Relaxed surfaces of ScHg2Ag3 (P-62m)

Miller indices refer to the conventional cell with roughly a = 5.1 Å, c = 5.0 Å. A slab's termination, or an adsorbate's site, needn't be the most stable one. Unless it was free, the lattice is the bulk crystal's, which may come from another functional.

A (0001) slab (6 Ag, 4 Hg and 2 Sc atoms), relaxed in r2SCAN with the first 6 atoms held:
12
Lattice="5.1283 0 0 -2.5641 4.4412 0 0 0 22.4568" pbc="T T F"
Ag 3.473 0 6.215
Ag 0.828 1.433 6.215
Ag -1.737 3.008 6.215
Sc 0 0 8.719
Hg 2.564 1.48 8.719
Hg 0 2.961 8.719
Ag 3.454 0 11.272
Ag 0.837 1.45 11.272
Ag -1.727 2.991 11.272
Sc 0 0 13.722
Hg 2.564 1.48 13.862
Hg 0 2.961 13.862

A (0001) slab (6 Ag, 4 Hg and 2 Sc atoms), relaxed in r2SCAN with the first 6 atoms held:
12
Lattice="5.1283 0 0 -2.5641 4.4412 0 0 0 22.4568" pbc="T T F"
Hg 2.564 1.48 6.133
Hg 0 2.961 6.133
Sc 0 0 6.26
Ag 3.465 0 8.719
Ag 0.832 1.441 8.719
Ag -1.732 3 8.719
Hg 2.564 1.48 11.222
Hg 0 2.961 11.222
Sc 0 0 11.366
Ag 3.464 0 13.794
Ag 0.832 1.441 13.794
Ag -1.732 3 13.794

A (0001) slab with H added as an adsorbate (18 Ag, 1 H, 12 Hg and 6 Sc atoms), relaxed in r2SCAN with the first 18 atoms held:
37
Lattice="0 8.8824 0 -7.6924 4.4412 0 0 0 22.4568" pbc="T T F"
Hg -2.564 1.48 6.133
Hg -5.128 2.961 6.133
Hg 0 2.961 6.133
Hg -5.128 5.922 6.133
Hg 0 5.922 6.133
Hg -2.564 7.402 6.133
Sc 0 0 6.26
Sc -2.564 4.441 6.26
Sc -5.128 8.882 6.26
Ag -1.732 3 8.719
Ag -4.228 4.441 8.719
Ag -6.861 5.882 8.719
Ag -1.732 5.882 8.719
Ag -4.296 7.442 8.719
Ag -6.792 8.882 8.719
Ag -1.664 8.882 8.719
Ag -4.296 10.323 8.719
Ag -6.861 11.883 8.719
Hg -2.569 1.485 11.201
Hg -5.122 2.96 11.201
Hg -0.002 2.967 11.201
Hg -5.122 5.923 11.201
Hg -0.002 5.915 11.201
Hg -2.569 7.397 11.201
Sc -2.564 4.441 11.348
Sc 0 0 11.394
Sc -5.128 8.882 11.494
H 0 0 13.639
Ag -6.744 6.084 13.729
Ag -1.897 8.882 13.729
Ag -6.744 11.681 13.729
Ag -1.737 3.009 13.787
Ag -4.218 4.441 13.787
Ag -1.737 5.874 13.787
Ag -4.283 7.419 13.892
Ag -6.819 8.882 13.892
Ag -4.283 10.346 13.892

A (0001) slab with H added as an adsorbate (18 Ag, 1 H, 12 Hg and 6 Sc atoms), relaxed in r2SCAN with the first 18 atoms held:
37
Lattice="0 8.8824 0 -7.6924 4.4412 0 0 0 22.4568" pbc="T T F"
Hg -2.564 1.48 6.133
Hg -5.128 2.961 6.133
Hg 0 2.961 6.133
Hg -5.128 5.922 6.133
Hg 0 5.922 6.133
Hg -2.564 7.402 6.133
Sc 0 0 6.26
Sc -2.564 4.441 6.26
Sc -5.128 8.882 6.26
Ag -1.732 3 8.719
Ag -4.228 4.441 8.719
Ag -6.861 5.882 8.719
Ag -1.732 5.882 8.719
Ag -4.296 7.442 8.719
Ag -6.792 8.882 8.719
Ag -1.664 8.882 8.719
Ag -4.296 10.323 8.719
Ag -6.861 11.883 8.719
Hg -5.128 2.961 11.171
Hg 0 2.961 11.171
Hg -2.564 7.402 11.201
Hg -2.543 1.496 11.271
Hg -5.153 5.932 11.271
Hg -7.689 10.337 11.271
Sc -2.582 4.446 11.367
Sc -5.115 8.896 11.367
Sc -7.687 13.305 11.367
Ag -4.242 4.436 13.773
Ag -1.737 5.914 13.781
Ag -4.266 7.43 13.781
Ag -1.689 8.862 13.781
Ag -4.293 10.338 13.773
Ag -6.849 11.873 13.773
Ag -1.739 3.036 13.875
Ag -6.888 5.859 13.875
Ag -6.758 8.87 13.875
H 0 2.961 14.698

A (0001) slab with H added as an adsorbate (18 Ag, 1 H, 12 Hg and 6 Sc atoms), relaxed in r2SCAN with the first 18 atoms held:
37
Lattice="0 8.8824 0 -7.6924 4.4412 0 0 0 22.4568" pbc="T T F"
Hg -2.564 1.48 6.133
Hg -5.128 2.961 6.133
Hg 0 2.961 6.133
Hg -5.128 5.922 6.133
Hg 0 5.922 6.133
Hg -2.564 7.402 6.133
Sc 0 0 6.26
Sc -2.564 4.441 6.26
Sc -5.128 8.882 6.26
Ag -1.732 3 8.719
Ag -4.228 4.441 8.719
Ag -6.861 5.882 8.719
Ag -1.732 5.882 8.719
Ag -4.296 7.442 8.719
Ag -6.792 8.882 8.719
Ag -1.664 8.882 8.719
Ag -4.296 10.323 8.719
Ag -6.861 11.883 8.719
Hg -2.558 1.482 11.217
Hg -5.113 2.953 11.199
Hg -0.004 2.956 11.217
Hg -0.001 5.904 11.199
Sc -2.567 4.446 11.349
Hg -5.142 5.922 11.257
Hg -2.558 7.414 11.257
Sc -7.682 13.306 11.345
Sc -5.121 8.871 11.379
Ag -6.834 11.837 13.738
Ag -4.245 4.442 13.781
Ag -6.808 5.889 13.83
Ag -1.724 5.897 13.781
Ag -4.292 7.433 13.812
Ag -1.696 8.841 13.83
Ag -6.797 8.881 13.784
Ag -4.293 10.327 13.784
Ag -1.756 3.041 13.87
H -0.873 1.511 14.579

A (0001) slab with H added as an adsorbate (18 Ag, 1 H, 12 Hg and 6 Sc atoms), relaxed in r2SCAN with the first 18 atoms held:
37
Lattice="0 8.8824 0 -7.6924 4.4412 0 0 0 22.4568" pbc="T T F"
Ag -1.737 3.008 6.215
Ag -4.219 4.441 6.215
Ag -6.865 5.875 6.215
Ag -1.737 5.875 6.215
Ag -4.301 7.449 6.215
Ag -6.783 8.882 6.215
Ag -1.655 8.882 6.215
Ag -4.301 10.316 6.215
Ag -6.865 11.89 6.215
Sc 0 0 8.719
Hg -2.564 1.48 8.719
Hg -5.128 2.961 8.719
Hg 0 2.961 8.719
Sc -2.564 4.441 8.719
Hg -5.128 5.922 8.719
Hg 0 5.922 8.719
Hg -2.564 7.402 8.719
Sc -5.128 8.882 8.719
Ag -1.721 2.987 11.256
Ag -4.25 4.451 11.253
Ag -6.84 5.925 11.303
Ag -1.708 5.928 11.27
Ag -4.29 7.432 11.299
Ag -6.806 8.886 11.295
Ag -1.685 8.885 11.282
Ag -4.282 10.346 11.254
Ag -6.85 11.868 11.283
Sc -7.68 4.468 13.693
Sc -2.542 4.489 13.665
Sc -5.086 8.962 13.696
Hg -2.566 1.515 13.862
Hg -5.106 2.983 13.882
Hg -0.089 3.066 13.914
Hg -5.004 5.901 13.901
Hg -2.534 7.456 13.998
Hg -7.67 10.425 13.992
H -6.787 6.012 14.759

A (0001) slab with CO added as an adsorbate (18 Ag, 1 C, 12 Hg, 1 O and 6 Sc atoms), relaxed in r2SCAN with the first 18 atoms held:
38
Lattice="0 8.8824 0 -7.6924 4.4412 0 0 0 22.4568" pbc="T T F"
Ag -1.737 3.008 6.215
Ag -4.219 4.441 6.215
Ag -6.865 5.875 6.215
Ag -1.737 5.875 6.215
Ag -4.301 7.449 6.215
Ag -6.783 8.882 6.215
Ag -1.655 8.882 6.215
Ag -4.301 10.316 6.215
Ag -6.865 11.89 6.215
Sc 0 0 8.719
Hg -2.564 1.48 8.719
Hg -5.128 2.961 8.719
Hg 0 2.961 8.719
Sc -2.564 4.441 8.719
Hg -5.128 5.922 8.719
Hg 0 5.922 8.719
Hg -2.564 7.402 8.719
Sc -5.128 8.882 8.719
Ag -1.721 2.981 11.275
Ag -4.25 4.442 11.275
Ag -6.854 5.895 11.281
Ag -1.721 5.902 11.275
Ag -4.287 7.426 11.279
Ag -6.811 8.883 11.278
Ag -1.678 8.883 11.281
Ag -4.287 10.34 11.278
Ag -6.854 11.871 11.281
Sc -0.001 0.001 13.742
Sc -5.129 8.884 13.735
Sc -2.565 4.442 13.756
Hg -2.565 1.48 13.879
Hg 0.001 2.962 13.879
Hg -5.13 5.924 13.877
Hg -2.565 7.405 13.877
Hg -7.691 10.364 13.877
Hg -5.13 11.843 13.877
C -2.576 4.462 16.042
O -2.582 4.473 17.178

A (0001) slab with CO added as an adsorbate (18 Ag, 1 C, 12 Hg, 1 O and 6 Sc atoms), relaxed in r2SCAN with the first 18 atoms held:
38
Lattice="0 8.8824 0 -7.6924 4.4412 0 0 0 22.4568" pbc="T T F"
Hg -2.564 1.48 6.133
Hg -5.128 2.961 6.133
Hg 0 2.961 6.133
Hg -5.128 5.922 6.133
Hg 0 5.922 6.133
Hg -2.564 7.402 6.133
Sc 0 0 6.26
Sc -2.564 4.441 6.26
Sc -5.128 8.882 6.26
Ag -1.732 3 8.719
Ag -4.228 4.441 8.719
Ag -6.861 5.882 8.719
Ag -1.732 5.882 8.719
Ag -4.296 7.442 8.719
Ag -6.792 8.882 8.719
Ag -1.664 8.882 8.719
Ag -4.296 10.323 8.719
Ag -6.861 11.883 8.719
Hg -5.126 2.959 11.207
Hg -5.126 5.926 11.207
Hg -2.569 7.402 11.207
Hg -7.692 10.36 11.207
Hg -2.558 1.492 11.256
Hg -0.013 2.961 11.256
Sc -7.687 13.315 11.334
Sc -2.561 4.436 11.365
Sc -5.125 8.877 11.376
Ag -6.844 5.923 13.738
Ag -1.708 8.888 13.738
Ag -4.284 4.504 13.77
Ag -1.759 5.962 13.77
Ag -4.328 7.495 13.823
Ag -6.827 8.953 13.775
Ag -4.341 10.389 13.776
Ag -6.887 11.929 13.794
Ag -1.796 3.11 13.877
C -1.364 2.351 15.858
O -1.238 2.118 16.961
